Relaxed crystal structures

La3BiO6 (Ibca), relaxed in r2SCAN:
{"group": "Ibca", "cell": {"a": 11.284, "b": 11.296, "c": 11.353}, "sites": [["La", "8b", 0.25, 0.25, 0.25], ["La", "8d", 0.25, 0.0263, 0], ["La", "8e", 0, 0.25, 0.0297], ["Bi", "8c", 0.4703, 0, 0.25], ["O", "16f", 0.1093, 0.1473, 0.879], ["O", "16f", 0.119, 0.1068, 0.1508], ["O", "16f", 0.1507, 0.1241, 0.6097]]}

La3BiO6 (P21/m), relaxed in r2SCAN:
{"group": "P2_1/m", "cell": {"a": 6.102, "b": 7.794, "c": 6.824, "beta": 90.7}, "sites": [["La", "2e", 0.235, 0.25, 0.1623], ["La", "4f", 0.2414, 0.5001, 0.6646], ["Bi", "2e", 0.7329, 0.25, 0.8398], ["O", "2a", 0, 0, 0], ["O", "2e", 0.0144, 0.25, 0.4741], ["O", "2e", 0.3644, 0.25, 0.8313], ["O", "2e", 0.6421, 0.25, 0.1598], ["O", "4f", 0.3556, 0.5059, 0.3326]]}

SrLa4Si3O13 (P-3), no spin, relaxed in r2SCAN:
{"group": "P-3", "cell": {"a": 9.705, "c": 7.253}, "sites": [["Sr", "2d", "1/3", "2/3", 0.0032], ["La", "2d", "1/3", "2/3", 0.5037], ["La", "6g", 0.0129, 0.245, 0.2476], ["Si", "6g", 0.4, 0.3704, 0.253], ["O", "2c", 0, 0, 0.2561], ["O", "6g", 0.1622, 0.6788, 0.2588], ["O", "6g", 0.5288, 0.1225, 0.2498], ["O", "6g", 0.0955, 0.3491, 0.5661], ["O", "6g", 0.0817, 0.3331, 0.925]]}
